Relaxed structures from a DFT study of an O vacancy near the interface of SiO2 on 4H-SiC(11-20)

They can include metastable forms and reference structures, such as a clean host or a free molecule. Learned potentials proposed many of the starting structures, and made any amorphous part.

A periodic cell (C160H8O113Si212, charge +2), relaxed in HSE06:
493
Lattice="10.6618 10.0772 0 -10.6618 10.0772 0 0.455 0.5969 26.1351" pbc="T T T"
C 8.081 12.21 0.538
Si -7.872 10.243 0.623
Si 2.777 10.231 0.643
C -7.845 12.172 0.584
C 2.755 12.159 0.551
C -0.663 17.31 0.637
Si 4.555 5.215 0.737
C -6.127 7.092 0.664
C 4.539 7.107 0.66
Si -4.335 7.627 0.679
Si 6.322 7.686 0.725
C -9.601 9.525 0.734
C -4.266 9.531 0.65
C 6.393 9.567 0.662
Si 8.102 10.311 0.726
C -2.501 12.144 0.672
Si -4.29 12.82 0.731
C 0.875 14.617 0.746
Si -0.817 15.436 0.734
Si 1.012 2.648 0.775
C 0.928 4.541 0.799
C -4.34 4.612 0.844
Si -0.747 5.348 0.807
C -0.609 7.216 0.759
C 1.057 9.518 0.768
Si -2.558 10.216 0.841
Si 0.968 12.739 0.763
Si 6.313 12.821 0.796
C -4.333 14.687 0.784
Si 4.563 15.291 0.754
Si 1.175 7.668 0.907
Si 1.132 17.754 0.854
Si -1.653 2.734 2.146
Si 0.117 0.177 2.22
C -3.398 7.114 2.234
C 7.256 7.119 2.246
Si -6.966 7.722 2.246
C -7.002 9.627 2.199
C 3.659 9.631 2.211
C 9.005 9.665 2.227
Si -5.228 10.236 2.179
Si 5.433 10.247 2.196
C -5.183 12.128 2.221
Si -6.961 12.756 2.178
Si -1.633 12.809 2.236
Si 3.662 12.755 2.197
C 3.653 14.636 2.247
Si -1.631 17.858 2.197
C 0.109 2.06 2.263
C -1.644 4.625 2.286
C 3.683 4.562 2.253
Si -3.421 5.229 2.33
Si 1.908 5.165 2.304
Si -1.613 7.747 2.266
Si 3.711 7.723 2.26
C -1.636 9.627 2.304
Si 0.125 10.232 2.26
C 0.117 12.126 2.262
C 5.427 12.131 2.272
C -1.651 14.703 2.263
Si 1.878 15.249 2.278
Si -3.428 15.31 2.3
C 1.95 17.118 2.344
C 1.982 7.037 2.386
C -4.313 9.619 3.737
C 6.349 9.623 3.745
C -7.863 12.139 3.734
C 8.12 12.166 3.723
Si 1.012 2.678 3.794
C -4.327 4.575 3.825
C 1.016 4.558 3.828
Si -0.751 5.204 3.822
Si 4.574 5.204 3.79
C -6.065 7.1 3.768
C -0.742 7.101 3.803
C 4.61 7.104 3.781
Si -4.293 7.731 3.774
Si 1.036 7.713 3.841
Si 6.376 7.738 3.785
C -9.641 9.612 3.759
C 1.029 9.605 3.788
Si -7.868 10.248 3.751
Si 2.798 10.244 3.772
Si -2.54 10.262 3.808
Si 8.121 10.273 3.764
C 2.785 12.136 3.752
C -2.532 12.158 3.764
Si -4.315 12.762 3.777
Si 1.015 12.759 3.806
Si 6.336 12.764 3.797
C 1.003 14.639 3.811
C -4.317 14.651 3.805
Si -0.761 15.302 3.799
Si 4.562 15.278 3.79
C -0.755 17.199 3.755
Si 1.026 17.801 3.812
Si 0.131 0.165 5.307
C 0.127 2.054 5.324
Si -1.649 2.686 5.296
C -1.647 4.572 5.34
C 3.689 4.57 5.321
Si -3.423 5.202 5.345
Si 1.916 5.197 5.346
C -3.41 7.099 5.312
C 7.254 7.103 5.317
Si -6.967 7.721 5.307
Si -1.637 7.722 5.331
Si 3.701 7.721 5.318
C -6.977 9.61 5.292
C -1.644 9.614 5.327
C 3.691 9.611 5.309
C 9.011 9.623 5.301
Si -5.203 10.241 5.293
Si 0.135 10.239 5.33
Si 5.465 10.243 5.309
C -5.199 12.134 5.307
C 0.129 12.131 5.331
C 5.461 12.135 5.331
Si -6.977 12.758 5.29
Si -1.643 12.77 5.318
Si 3.685 12.758 5.306
C 3.681 14.647 5.323
C -1.643 14.658 5.326
Si -3.419 15.285 5.33
Si 1.91 15.278 5.335
C 1.917 17.173 5.335
Si -1.639 17.811 5.305
C 1.927 7.093 5.358
C -6.074 7.092 6.837
C 4.592 7.094 6.846
Si -4.3 7.718 6.846
Si 6.365 7.723 6.85
C -9.64 9.609 6.847
C -4.306 9.608 6.834
Si -7.862 10.237 6.836
Si 8.13 10.242 6.849
C -7.864 12.131 6.829
C -2.531 12.135 6.85
C 2.801 12.131 6.846
C 8.129 12.135 6.843
Si -4.308 12.756 6.847
C -0.743 17.179 6.842
Si 1.02 2.677 6.861
C -4.307 4.567 6.874
C 1.026 4.565 6.875
Si -0.748 5.198 6.867
Si 4.584 5.199 6.853
C -0.74 7.094 6.859
Si 1.035 7.717 6.878
C 1.03 9.607 6.864
C 6.355 9.61 6.855
Si -2.529 10.24 6.859
Si 2.806 10.237 6.857
Si 1.026 12.756 6.87
Si 6.353 12.755 6.869
C -4.304 14.646 6.858
C 1.026 14.645 6.868
Si -0.746 15.284 6.855
Si 4.581 15.275 6.857
Si 1.032 17.798 6.863
C 0.132 2.052 8.402
Si -1.642 2.677 8.388
C -1.634 4.564 8.396
C 3.698 4.561 8.387
Si -3.408 5.194 8.4
Si 1.923 5.195 8.403
C -3.401 7.09 8.377
C 1.931 7.091 8.404
C 7.26 7.094 8.379
Si -6.959 7.712 8.372
Si -1.627 7.715 8.391
Si 3.704 7.714 8.38
C -6.97 9.601 8.374
C -1.633 9.605 8.389
C 3.697 9.602 8.399
C 9.019 9.608 8.387
Si -5.194 10.232 8.375
Si 0.143 10.237 8.404
Si 5.47 10.236 8.409
C -5.197 12.127 8.381
C 0.14 12.131 8.412
C 5.469 12.128 8.413
Si -6.974 12.749 8.368
Si -1.636 12.757 8.387
Si 3.693 12.75 8.389
C -1.63 14.646 8.385
C 3.698 14.638 8.393
Si -3.405 15.277 8.383
Si 1.926 15.273 8.4
C 1.927 17.169 8.393
Si -1.628 17.798 8.381
Si 0.134 20.314 8.389
Si 1.022 2.673 9.942
C -4.289 4.558 9.94
C 1.04 4.561 9.941
Si -0.734 5.193 9.921
Si 4.596 5.189 9.914
C -6.057 7.081 9.893
C -0.723 7.087 9.919
C 4.605 7.083 9.901
Si -4.282 7.709 9.909
Si 1.046 7.714 9.936
Si 6.378 7.716 9.911
C -9.64 9.605 9.929
C -4.299 9.599 9.912
C 1.036 9.606 9.944
Si -7.862 10.225 9.911
Si -2.521 10.229 9.921
Si 2.814 10.228 9.945
Si 8.135 10.233 9.931
C -7.868 12.118 9.895
C -2.527 12.126 9.92
C 2.808 12.119 9.923
C 8.132 12.126 9.931
Si -4.304 12.744 9.916
C -4.291 14.634 9.917
C 1.045 14.639 9.941
Si -0.727 15.273 9.909
Si 4.599 15.264 9.925
C -0.726 17.167 9.913
Si 1.046 17.792 9.928
C 6.358 9.604 9.965
Si 6.358 12.746 9.957
Si 1.034 12.751 9.955
C 3.71 4.54 11.449
C -3.364 7.088 11.435
C 7.293 7.088 11.43
Si -6.94 7.694 11.421
Si 3.72 7.696 11.427
C -6.97 9.583 11.447
Si -5.206 10.224 11.44
C -5.21 12.113 11.445
Si -6.981 12.733 11.416
Si -1.635 12.745 11.448
C -1.609 14.637 11.442
Si -3.385 15.265 11.425
C 0.126 2.062 11.503
Si -1.645 2.673 11.465
C -1.612 4.561 11.456
Si -3.389 5.189 11.465
Si 1.942 5.194 11.469
C 1.949 7.086 11.465
Si -1.592 7.716 11.454
C -1.625 9.603 11.453
C 3.707 9.583 11.498
C 9.019 9.603 11.466
Si 0.155 10.24 11.486
Si 5.467 10.234 11.531
C 0.138 12.14 11.519
C 5.469 12.123 11.516
Si 3.694 12.737 11.454
C 3.718 14.619 11.462
Si 1.956 15.268 11.471
C 1.948 17.162 11.457
Si -1.593 17.794 11.451
Si 0.135 20.317 11.471
C -5.994 7.021 12.891
C 4.668 7.013 12.899
Si -4.26 7.724 12.942
Si 6.396 7.724 12.936
C -7.907 12.089 12.904
C 2.775 12.09 12.944
Si -0.665 15.281 12.938
Si 1.034 2.704 13.042
C -4.262 4.552 13.024
C 1.101 4.604 13.042
Si 4.607 5.133 12.978
Si -0.694 5.216 12.962
C -0.684 7.098 12.996
Si 1.093 7.73 13.015
C -4.339 9.616 12.978
C 1.049 9.603 13.027
Si -7.877 10.207 12.981
Si -2.554 10.197 12.975
Si 8.11 10.204 13.01
C -2.561 12.093 12.968
C 8.106 12.101 13.005
Si -4.319 12.702 12.981
C -4.28 14.581 12.976
C 1.115 14.676 13.047
Si 4.62 15.221 13
C -0.677 17.162 12.992
Si 1.102 17.802 13.01
C 1.019 19.676 13.003
C 6.332 9.605 13.119
Si 2.828 10.214 13.051
Si 6.353 12.745 13.072
Si 1.052 12.775 13.069
Si -3.267 15.279 14.322
Si -1.653 2.718 14.437
C 7.323 7.046 14.387
Si -6.781 7.672 14.389
Si 3.87 7.668 14.388
Si -7.071 12.641 14.414
Si -1.651 12.744 14.408
C -1.569 14.621 14.449
C -1.6 4.599 14.473
Si -3.35 5.294 14.487
C -3.376 7.151 14.482
C 2.095 7.201 14.545
Si -1.62 7.689 14.514
C -6.923 9.518 14.483
C -1.647 9.543 14.46
C 9.016 9.516 14.478
Si 0.066 10.19 14.51
C -5.269 12.115 14.533
Si 3.605 12.659 14.468
C 2.097 17.275 14.545
Si -1.603 17.742 14.51
Si 0.063 20.275 14.504
C 0.091 2.022 14.563
C 3.735 4.475 14.566
Si 2.001 5.318 14.58
C 3.806 9.499 14.619
Si -5.187 10.205 14.574
C 0.09 12.082 14.588
C 5.399 12.113 14.64
C 3.751 14.566 14.582
Si 2.023 15.392 14.595
Si 5.543 10.221 14.817
H -2.141 9.913 15.365
H 8.535 9.895 15.385
O 4.739 7.146 15.712
O -5.88 7.256 15.717
H -7.712 12.158 15.655
H 2.893 12.162 15.662
O 0.988 5.066 15.819
O -0.936 6.92 15.838
O -7.573 9.477 15.792
O -4.434 9.451 15.823
O -4.998 12.87 15.752
O 0.985 15.112 15.82
O -4.25 15.261 15.814
O -0.967 16.949 15.84
O 0.404 2.447 15.928
O -4.2 5.018 15.852
Si -0.622 5.316 15.901
Si 6.319 6.914 15.881
O 3.102 9.411 15.891
O 0.597 9.456 15.864
O -2.205 12.385 15.921
O 5.485 12.805 15.917
Si -5.698 14.341 15.945
Si -0.616 15.351 15.898
O 0.593 19.541 15.858
Si -4.342 7.802 15.953
Si 1.794 8.38 16.007
O 8.522 12.398 15.97
O 0.337 12.488 15.978
Si 5.008 14.397 15.986
Si 1.816 18.487 15.978
O 6.303 9.731 16.277
Si -0.886 2.812 16.907
Si -0.987 12.848 16.911
O -1.014 4.422 17.203
O -1.068 14.468 17.187
O 6.941 7.417 17.251
O 4.452 4.632 17.399
O -3.687 7.457 17.397
O 1.643 7.643 17.43
O 4.353 14.787 17.39
O 1.68 17.749 17.401
Si 6.692 8.963 17.732
O -0.787 2.073 18.299
O -1.055 12.111 18.308
O 8.027 9.333 18.611
O 5.42 8.868 18.697
Si -3.735 8.075 18.905
Si 4.558 4.54 19.009
Si 1.443 7.997 19.001
O -5.254 8.617 18.98
Si 4.452 14.6 18.976
Si 1.348 18.04 18.962
O -0.031 18.882 19.044
O -2.499 9.117 19.081
O 0.158 8.957 19.168
O 2.823 8.68 19.442
O 3.798 13.205 19.369
O 5.988 14.604 19.435
O -7.981 8.67 19.517
O -6.605 13.182 19.459
O -4.568 14.812 19.455
O -6.512 10.699 19.621
O 3.617 5.661 19.652
Si 9.255 9.311 19.733
O 3.62 15.767 19.709
Si -1.327 2.209 19.811
Si 4.295 9.18 19.804
O 4.198 10.77 19.782
O 7.829 12.827 19.845
Si -6.485 9.125 19.88
Si -1.452 12.307 19.857
O 1.197 16.706 19.881
O 1.273 6.693 19.955
Si -1.173 9.337 20
O -2.951 12.851 20.043
O -3.5 7.091 20.153
O 1.729 11.991 20.235
O 1.868 1.977 20.294
Si -7.181 11.961 20.306
Si 3.349 12 20.304
O 9.396 10.787 20.356
O -1.227 10.866 20.508
O -0.475 13.358 20.588
Si 6.867 13.876 20.578
O -0.404 3.177 20.698
Si 2.424 5.858 20.737
Si -3.787 14.074 20.666
Si 2.358 15.936 20.712
O -1.59 18.543 21.106
Si 0.997 13.102 21.158
O 1.773 14.517 21.213
Si 1.089 3.014 21.267
O 1.819 4.46 21.259
O 4.698 8.608 21.256
O -2.977 4.919 21.384
O -1.097 8.515 21.383
O -6.194 8.713 21.417
O -2.869 15.123 21.471
Si -3.556 6.401 21.608
O 5.923 13.174 21.656
O -4.848 13.592 21.777
O -6.788 11.938 21.869
O 3.625 12.127 21.891
O 3.092 6.648 21.987
O 2.926 16.732 22.009
O -5.092 6.413 22.131
O 5.75 6.478 22.287
Si -6.342 7.416 22.371
Si 4.46 7.444 22.355
Si 5.001 12.368 22.68
Si -5.546 12.489 22.715
O 0.97 12.514 22.684
Si -3.449 16.013 22.683
Si -1.783 18.58 22.718
O 1.078 2.398 22.769
O -2.637 7.061 22.76
Si -1.736 8.393 22.85
O -2.362 17.126 23.009
O 5.739 11.016 23.093
O -4.487 11.35 23.058
O -2.698 9.617 23.234
O 7.817 9.617 23.159
O -0.488 18.701 23.727
O -6.296 7.91 23.902
O 4.365 8.024 23.861
O -0.665 3.734 24.04
O -0.556 8.31 23.971
Si -3.325 10.848 24.044
Si 7.07 10.777 23.98
O 7.965 12.13 23.962
O 4.634 13.166 24.025
Si 0.89 13.382 24.012
O -0.614 14 24.036
O -2.217 12.063 24.148
O -6.102 13.117 24.073
O -3.531 15.271 24.137
Si 0.843 3.171 24.164
O 2.261 14.117 24.349
O 2.193 4.082 24.365
O -3.089 4.581 24.468
Si -2.059 3.306 24.764
Si 3.602 3.73 25.146
Si -1.308 12.959 25.124
Si 3.683 13.779 25.145
Si -0.374 19.144 25.29
Si -6.718 8.36 25.381
Si 3.947 8.385 25.37
Si -0.362 8.96 25.432
O -4.136 10.582 25.449
Si -2.897 5.801 25.54
O -3.214 7.422 25.497
O -6.779 9.996 25.496
O 3.84 10.017 25.497
O 9.116 10.161 25.522
O 6.419 10.505 25.46
O 0.506 12.633 25.523
Si -2.986 15.997 25.483
O 0.96 20.081 25.52
O 0.757 2.485 25.633
O 4.257 5.158 25.571
O 7.486 7.546 25.559
O 0.933 9.988 25.561
O -1.527 10.075 25.633
H -4.513 13.002 25.642
O 4.283 15.217 25.581
O -1.287 5.645 25.703
O 2.463 7.77 25.707
O -1.408 15.642 25.67
O 2.453 17.833 25.687
H 5.98 12.994 25.772
H 1.879 15.612 26.026
H 1.901 5.545 26.064

A periodic cell (C160H8O113Si212, charge +1, net moment 1 μB), relaxed in HSE06:
493
Lattice="10.6618 10.0772 0 -10.6618 10.0772 0 0.455 0.5969 26.1351" pbc="T T T"
C -2.561 12.217 0.533
C 8.107 12.198 0.545
C -4.242 9.527 0.62
Si -7.857 10.23 0.635
Si 2.795 10.244 0.647
C -7.833 12.158 0.591
C 2.815 12.165 0.602
Si 4.556 5.206 0.741
C -6.113 7.085 0.667
C 4.548 7.093 0.689
C -0.618 7.234 0.747
Si -4.32 7.62 0.671
Si 6.327 7.669 0.738
C 6.407 9.549 0.651
Si -2.544 10.284 0.731
Si 8.114 10.302 0.744
Si 4.572 15.278 0.746
C -0.622 17.3 0.741
Si 1.022 2.643 0.776
C 0.935 4.54 0.79
C -4.326 4.602 0.834
Si -0.742 5.359 0.797
C -9.579 9.521 0.776
C 1.073 9.526 0.764
Si 1.019 12.725 0.782
Si -4.34 12.813 0.781
Si 6.334 12.809 0.794
C 0.934 14.617 0.788
C -4.327 14.682 0.818
Si -0.734 15.433 0.808
Si 1.167 7.682 0.911
Si 1.173 17.752 0.907
Si 0.129 0.18 2.243
Si -1.64 2.737 2.151
C -3.393 7.116 2.229
Si -1.618 7.776 2.244
C -6.984 9.622 2.204
C 3.669 9.628 2.212
C -1.648 9.67 2.238
C 9.017 9.664 2.245
Si -5.212 10.225 2.172
Si 5.44 10.246 2.189
Si 0.126 10.256 2.239
Si -6.971 12.749 2.192
Si -1.634 12.822 2.166
Si 3.693 12.756 2.204
C 0.121 2.063 2.269
C -1.635 4.629 2.278
C 3.684 4.557 2.251
Si -3.412 5.231 2.323
Si 1.907 5.169 2.301
C 7.269 7.116 2.254
Si -6.941 7.718 2.259
Si 3.71 7.725 2.276
C -5.2 12.119 2.254
C 0.116 12.142 2.269
C 5.456 12.127 2.278
C 3.683 14.637 2.258
C -1.637 14.709 2.281
Si 1.914 15.247 2.304
Si -3.413 15.313 2.335
Si -1.614 17.857 2.251
C 1.979 7.04 2.387
C 1.984 17.115 2.384
C -4.305 9.623 3.73
C 6.355 9.624 3.737
C -7.868 12.141 3.742
C 2.789 12.143 3.749
C -2.533 12.171 3.721
C 8.132 12.172 3.726
Si 1.012 2.685 3.802
C -4.313 4.58 3.823
C 1.016 4.566 3.826
Si -0.752 5.219 3.816
Si 4.572 5.207 3.795
C -6.049 7.105 3.78
C -0.748 7.122 3.789
C 4.61 7.106 3.788
Si -4.283 7.736 3.774
Si 1.032 7.726 3.838
Si 6.376 7.742 3.791
C -9.632 9.615 3.774
C 1.024 9.616 3.772
Si -7.86 10.249 3.757
Si -2.537 10.277 3.77
Si 2.795 10.252 3.763
Si 8.126 10.28 3.773
Si -4.314 12.763 3.789
Si 1.012 12.764 3.807
Si 6.35 12.768 3.797
C 1.015 14.644 3.826
C -4.318 14.652 3.817
Si -0.748 15.3 3.822
Si 4.579 15.283 3.796
C -0.743 17.198 3.789
Si 1.039 17.803 3.836
Si 0.133 0.172 5.317
C 0.128 2.062 5.328
Si -1.645 2.698 5.298
C -1.643 4.585 5.335
C 3.685 4.576 5.321
Si -3.418 5.213 5.344
Si 1.911 5.207 5.347
C -3.407 7.109 5.313
C 7.255 7.107 5.317
Si -6.961 7.727 5.315
Si -1.639 7.738 5.324
Si 3.696 7.729 5.32
C -6.973 9.616 5.295
C -1.65 9.63 5.302
C 3.686 9.618 5.297
C 9.014 9.629 5.304
Si -5.2 10.246 5.291
Si 0.13 10.249 5.317
Si 5.461 10.251 5.294
C -5.201 12.139 5.313
C 0.124 12.14 5.328
C 5.461 12.142 5.322
Si -6.98 12.763 5.297
Si -1.646 12.775 5.299
Si 3.683 12.766 5.301
C -1.646 14.661 5.333
C 3.687 14.655 5.324
Si -3.42 15.29 5.343
Si 1.915 15.285 5.347
Si -1.637 17.816 5.324
C 1.921 7.103 5.355
C 1.925 17.179 5.353
C -6.074 7.103 6.842
C 4.585 7.102 6.843
Si -4.302 7.729 6.847
Si 6.358 7.73 6.847
C -4.311 9.618 6.831
C 6.351 9.618 6.83
Si -7.864 10.246 6.84
Si 2.795 10.248 6.841
Si -2.537 10.251 6.844
Si 8.126 10.253 6.844
C -7.868 12.14 6.832
C -2.539 12.145 6.834
C 2.792 12.142 6.834
C 8.125 12.146 6.837
Si 1.017 2.688 6.867
C -4.308 4.579 6.869
C 1.022 4.576 6.874
Si -0.751 5.212 6.866
Si 4.577 5.208 6.858
C -0.747 7.109 6.855
Si 1.027 7.729 6.876
C -9.641 9.617 6.851
C 1.018 9.618 6.851
Si -4.315 12.764 6.855
Si 1.016 12.766 6.867
Si 6.349 12.767 6.859
C -4.311 14.653 6.863
C 1.022 14.654 6.872
Si -0.75 15.29 6.865
Si 4.581 15.286 6.86
C -0.744 17.185 6.851
Si 1.031 17.807 6.873
C 0.125 2.065 8.404
Si -1.649 2.691 8.385
C -1.64 4.579 8.392
C 3.688 4.573 8.388
Si -3.414 5.21 8.398
Si 1.915 5.207 8.407
C -3.41 7.104 8.379
C 1.919 7.103 8.401
C 7.253 7.102 8.37
Si -6.965 7.724 8.377
Si -1.637 7.73 8.389
Si 3.693 7.725 8.375
C -6.977 9.613 8.374
C -1.649 9.619 8.378
C 3.683 9.614 8.373
C 9.014 9.619 8.376
Si -5.203 10.245 8.377
Si 0.126 10.249 8.391
Si 5.458 10.248 8.373
C -5.206 12.138 8.387
C 0.123 12.142 8.402
C 5.457 12.141 8.389
Si -6.983 12.761 8.375
Si -1.651 12.767 8.383
Si 3.68 12.764 8.374
C -1.642 14.655 8.387
C 3.691 14.652 8.39
Si -3.416 15.285 8.392
Si 1.917 15.285 8.405
C 1.923 17.18 8.397
Si -1.636 17.807 8.384
Si 0.128 20.327 8.391
C -4.301 4.575 9.931
C 1.028 4.575 9.943
Si -0.745 5.207 9.924
Si 4.583 5.201 9.923
C -6.067 7.096 9.896
C -0.739 7.102 9.919
C 4.591 7.095 9.89
Si -4.295 7.726 9.913
Si 1.03 7.728 9.934
Si 6.365 7.726 9.898
C -9.648 9.62 9.927
C -4.316 9.615 9.913
C 1.011 9.62 9.927
C 6.345 9.616 9.903
Si -7.871 10.24 9.915
Si -2.541 10.245 9.915
Si 2.788 10.242 9.911
Si 8.122 10.247 9.911
C -7.876 12.132 9.899
C -2.545 12.139 9.915
C 2.785 12.134 9.896
C 8.119 12.141 9.919
Si -4.32 12.761 9.931
Si 1.012 12.765 9.946
Si 6.344 12.764 9.932
C -4.305 14.648 9.922
C 1.03 14.652 9.938
Si -0.744 15.284 9.916
Si 4.587 15.28 9.925
C -0.735 17.179 9.909
Si 1.034 17.805 9.928
Si 1.012 2.687 9.95
C -3.38 7.101 11.438
C 7.283 7.098 11.409
Si -6.956 7.71 11.424
Si 3.701 7.71 11.416
C -6.984 9.6 11.45
C -1.656 9.617 11.448
C 3.676 9.6 11.442
C 9.008 9.619 11.44
Si -5.22 10.247 11.449
Si 5.439 10.25 11.436
Si -6.996 12.753 11.43
Si 3.667 12.755 11.425
C -1.628 14.651 11.442
Si -3.405 15.28 11.447
Si -1.61 17.809 11.443
C 0.111 2.078 11.508
Si -1.659 2.688 11.459
C -1.627 4.576 11.453
C 3.694 4.557 11.456
Si -3.404 5.205 11.463
Si 1.929 5.206 11.477
C 1.927 7.1 11.46
Si -1.611 7.731 11.458
Si 0.117 10.254 11.469
C -5.22 12.138 11.471
C 5.443 12.141 11.467
C 0.108 12.153 11.501
Si -1.661 12.764 11.452
C 3.697 14.636 11.455
Si 1.932 15.284 11.471
C 1.933 17.178 11.453
Si 0.12 20.332 11.468
C -6.011 7.031 12.892
C 4.648 7.03 12.877
Si -4.278 7.734 12.948
Si 6.382 7.735 12.906
C -7.928 12.108 12.907
C 2.731 12.107 12.898
C -4.283 4.565 13.012
Si -0.712 5.225 12.969
Si 4.598 5.154 12.996
C -0.708 7.107 13.001
Si 1.072 7.739 13.014
C -4.357 9.624 12.98
C 0.996 9.614 13.001
C 6.304 9.624 12.956
Si -7.898 10.228 12.984
Si -2.577 10.219 12.981
Si 2.761 10.228 12.975
Si 8.082 10.222 12.97
C -2.579 12.117 12.98
C 8.083 12.119 12.986
Si -4.333 12.756 13.024
Si 1.016 12.796 13.048
Si 6.33 12.759 13.021
C -4.285 14.638 12.995
C 1.084 14.693 13.039
Si 4.598 15.231 13
Si -0.707 15.304 12.951
C -0.701 17.185 12.979
Si 1.076 17.817 13.001
C 0.999 19.693 13
Si 1.016 2.719 13.06
C 1.082 4.618 13.05
Si -1.686 2.722 14.436
C 7.268 7.149 14.425
Si -6.807 7.679 14.387
Si 3.855 7.681 14.371
C 8.985 9.55 14.448
Si -7.091 12.668 14.428
Si 3.567 12.666 14.417
Si -1.681 12.801 14.42
C -1.627 4.602 14.475
Si -3.379 5.295 14.492
C -3.402 7.155 14.497
C 2.077 7.205 14.541
Si -1.641 7.693 14.526
C -6.951 9.521 14.48
C 3.712 9.522 14.463
C -1.672 9.55 14.464
Si 0.039 10.208 14.506
Si 5.441 10.219 14.537
Si 10.694 10.21 14.499
C 5.354 12.112 14.537
C -1.621 14.681 14.454
Si -3.369 15.371 14.457
C 2.074 17.28 14.525
Si -1.639 17.772 14.493
C 0.059 2.03 14.587
C 3.73 4.494 14.589
Si 1.995 5.324 14.598
Si -5.22 10.216 14.567
C -5.304 12.114 14.554
C 0.064 12.108 14.574
C 3.724 14.567 14.582
Si 1.993 15.399 14.588
H -2.167 9.929 15.365
H 8.491 9.92 15.353
H 2.882 12.15 15.618
H -7.783 12.156 15.627
O -5.911 7.262 15.723
O 4.767 7.261 15.693
O 0.963 5.056 15.826
O -0.964 6.909 15.849
O -7.609 9.475 15.788
O -4.467 9.461 15.82
O 3.073 9.486 15.778
O 6.203 9.461 15.78
O 5.488 12.751 15.833
O -4.213 15.075 15.82
O 0.959 15.136 15.812
O -0.966 16.994 15.817
O -4.236 5.002 15.852
Si -0.646 5.301 15.911
Si 6.305 7.818 15.867
O 0.571 9.455 15.857
O -2.199 12.413 15.944
O -5.179 12.758 15.852
Si -0.648 15.389 15.888
O 0.555 19.533 15.85
O 0.337 2.424 15.974
Si -4.378 7.817 15.96
Si 1.807 8.415 15.974
O 8.458 12.405 15.959
O 0.344 12.517 15.954
Si -5.649 14.347 15.973
Si 4.993 14.332 15.976
Si 1.781 18.482 15.955
Si -0.972 2.789 16.935
Si -0.964 12.887 16.907
O -1.051 4.406 17.214
O 7.042 7.439 17.244
O -1.06 14.501 17.194
O 4.445 4.586 17.442
O -3.754 7.487 17.424
O 1.744 7.673 17.405
O 4.371 14.599 17.428
O 1.656 17.698 17.353
O -0.971 2.035 18.33
O -0.946 12.133 18.301
Si 7.235 7.856 18.797
Si -3.528 8.109 18.91
Si 1.74 7.885 19.006
O 8.652 8.65 18.978
O -2.081 8.843 18.973
Si 4.578 14.253 18.981
Si -6.056 14.38 19.008
Si 1.746 17.794 18.957
O 5.932 8.782 19.118
O -7.349 8.005 19.231
O -4.82 9.055 19.165
O 0.586 8.972 19.342
O 3.959 12.81 19.295
O -6.454 12.865 19.333
O 6.142 14.266 19.349
O 3.274 8.222 19.364
O -4.527 14.605 19.497
O 0.637 18.862 19.462
O -6.966 10.415 19.652
O 3.662 5.289 19.839
O 1.461 16.428 19.789
O 1.428 6.589 19.937
Si -6.268 9.003 19.872
Si 9.335 12.1 19.9
Si -1.325 12.215 19.858
O 3.831 15.335 19.895
Si 4.589 8.892 19.991
Si -0.872 9.225 19.993
Si -0.847 19.149 20.03
O -3.504 7.062 20.132
O 4.189 10.425 20.065
O -2.848 12.685 20.071
O 1.809 2.092 20.218
Si -7.281 11.841 20.242
O 7.803 12.472 20.185
O 1.799 11.84 20.341
O 9.67 10.623 20.413
O -1.087 10.752 20.441
Si 3.418 11.768 20.379
O -0.473 3.099 20.739
O -0.383 13.229 20.677
Si 6.929 13.732 20.655
Si -3.743 13.855 20.687
Si 2.464 5.712 20.825
Si 2.528 15.688 20.766
Si 1.019 2.985 21.306
O -2.898 4.872 21.296
Si 1.073 12.939 21.294
O 1.845 14.353 21.35
O 1.671 4.453 21.419
O 4.946 8.241 21.426
O -0.934 8.446 21.399
O -6.086 8.618 21.43
O -1.074 18.372 21.424
O -2.841 14.918 21.529
Si -3.487 6.344 21.577
O -6.892 11.892 21.807
O -4.768 13.333 21.806
O 5.905 13.307 21.806
O 3.699 12.064 21.94
O 3.035 16.615 22.003
O 3.157 6.464 22.091
O -4.992 6.343 22.184
Si -6.26 7.328 22.39
Si 4.542 7.163 22.543
O 5.75 6.068 22.716
O -2.561 7.035 22.71
Si -5.631 12.305 22.691
Si 5.051 12.344 22.747
O 1.061 2.308 22.787
Si -1.673 8.375 22.821
O 0.984 12.352 22.814
Si -3.362 15.74 22.789
Si -1.683 18.409 22.9
O -4.744 11.018 23.02
O 5.876 11.001 23.044
O -2.43 16.987 23.07
O 7.93 9.512 23.197
O -2.642 9.624 23.16
O -6.289 7.862 23.914
O 4.405 7.913 23.955
O -0.537 8.295 23.979
Si 7.172 10.719 23.969
Si -3.458 10.76 23.954
O 8.072 12.072 23.971
O -2.624 12.184 23.957
O -6.1 13.022 24.047
O -0.619 13.877 24.039
O -0.467 18.447 23.967
O -0.624 3.735 24.052
O 4.633 13.045 24.123
Si 0.868 3.128 24.167
Si 0.879 13.217 24.162
O 2.249 14.08 24.34
O -3.093 14.872 24.276
O 2.229 4.025 24.357
O -3.059 4.546 24.463
Si -2.016 3.283 24.771
Si -1.936 13.353 24.81
Si 3.637 3.676 25.139
Si 3.654 13.762 25.16
Si -6.711 8.341 25.386
Si 3.955 8.37 25.42
Si -0.36 8.992 25.417
O -4.167 10.513 25.412
O 6.466 10.464 25.432
Si -0.348 19.091 25.432
Si -2.887 5.783 25.527
O -3.21 7.406 25.483
O -6.79 9.98 25.496
O 3.865 10.003 25.509
O -1.508 10.146 25.529
O 0.773 2.46 25.642
O 4.321 5.103 25.552
O 7.475 7.481 25.553
O 0.961 9.972 25.556
O 9.136 10.116 25.561
O 0.731 12.571 25.643
O 4.291 15.2 25.574
Si -2.884 15.965 25.602
O 0.969 20.06 25.572
O -1.277 5.643 25.694
O 2.471 7.758 25.731
H -4.612 13.019 25.705
O -1.305 15.661 25.712
O 2.46 17.827 25.721
H 6.024 12.959 25.77
H 1.913 5.537 26.054
H 1.917 15.616 26.055
